Crystal record: PbCr2O6 (P-31m)

This crystal was derived from PbMn2O6 (P-31m; itself a constructed crystal) by replacing Mn by Cr.

How was it computed?
We optimised the atoms and lattice with plane-wave r2SCAN, keeping the symmetry. For comparison we relaxed it with the hybrid HSE12s and PBEsol.

Computing times, on virtual CPUs of a shared AMD EPYC server
Method | k-points | One run
r2SCAN | 8×8×7 | 68 s on 1 CPU
PBEsol | 8×8×7 | 48 s on 1 CPU
r2SCAN (second run) | 8×8×7 | 50 s on 1 CPU
HSE12s | 8×8×7 | 68 s on 12 CPUs
HSE06 | 8×8×7 | 60 s on 12 CPUs
PBEsol+DMFT (w2dynamics) | 10×10×8 | not given
One run is the wall time to compute the 9-atom cell from scratch, at fixed geometry with those k-points, plus any analysis of its bands, orbitals and charges, which differs between methods. DMFT's k-points and times are for primitive cells, which can have fewer atoms, and one run covers its bands and all the iterations of its loop.

r2SCAN tends to overstate a metal's moments. HSE12s tends to make a metal's bands too wide and its moments too large, so a GGA is often nearer to measurement. HSE12s is a refit of the screened hybrid HSE06, with more exact exchange of half the range. Bulk PbCr2O6 was computed with parallel spins. At its relaxed geometry under PBEsol, the lower of two antiparallel starts ends within 15 meV per magnetic atom, so the true order is left open. That test may not hold for r2SCAN, which finds much larger moments.

Where are the atoms?
The crystal is trigonal (P-31m). Its primitive cell in extended XYZ format, in Å:
9
Lattice="4.9768 0 0 -2.4884 4.31 0 0 0 5.0626" pbc="T T T"
O 1.937 0 1.499
O 3.039 0 3.564
O -0.969 1.678 1.499
O -1.52 2.632 3.564
O 1.52 2.632 1.499
O 0.969 1.678 3.564
Cr 0 2.873 2.531
Cr 2.488 1.437 2.531
Pb 0 0 0

What does the calculation predict?
Property | Method and value
Formation energy (eV/atom) | r2SCAN gives −1.729, PBEsol gives −1.660
Spin moment per atom (μB) | r2SCAN gives 0.24, HSE12s gives 0.25, PBEsol gives 0.23
Volume per atom (Å³) | r2SCAN gives 12.07, HSE12s gives 11.66, PBEsol gives 12.06
Bulk modulus (GPa) | PBEsol gives 94

It has no band gap in r2SCAN, and the states at the Fermi level are mainly Cr d and O p. It has none in HSE12s either. Dynamical mean-field theory (PBEsol+DMFT in w2dynamics; U = 5.7 eV and J = 0.7 eV on Cr d; a static U of 8 eV on O p) describes the paramagnet at 600 K. Such results depend on U and J, and some true Mott insulators stay metals. The paramagnet is a metal whose quasiparticles are damped, so its mass enhancement is rough. It has a mass enhancement of 2.3 and unscreened d moments of up to 1.1 μB.

What is known of its stability?
At 0 K, r2SCAN finds it unstable, with imaginary vibration at the zone centre (down to 219i cm⁻¹).